Relaxed crystal structures

Co2SbTe (P-6m2), relaxed in r2SCAN:
{"group": "P-6m2", "cell": {"a": 4.084, "c": 5.059}, "sites": [["Co", "2g", 0, 0, 0.2424], ["Sb", "1c", "1/3", "2/3", 0], ["Te", "1f", "2/3", "1/3", 0.5]]}

Co2GeSi (P21), relaxed in r2SCAN:
{"group": "P2_1", "cell": {"a": 4.477, "b": 4.479, "c": 4.49, "beta": 90.57}, "sites": [["Co", "2a", 0.1372, 0.14, 0.8854], ["Co", "2a", 0.3542, 0.8583, 0.3968], ["Si", "2a", 0.8444, 0.8392, 0.5871], ["Ge", "2a", 0.6602, 0.1549, 0.0943]]}

Co2SiB (P21), relaxed in r2SCAN:
{"group": "P2_1", "cell": {"a": 4.193, "b": 4.238, "c": 4.208, "beta": 86.71}, "sites": [["Co", "2a", 0.1403, 0.138, 0.8948], ["Co", "2a", 0.3711, 0.8763, 0.3659], ["Si", "2a", 0.8318, 0.8602, 0.6007], ["B", "2a", 0.6668, 0.1714, 0.0826]]}
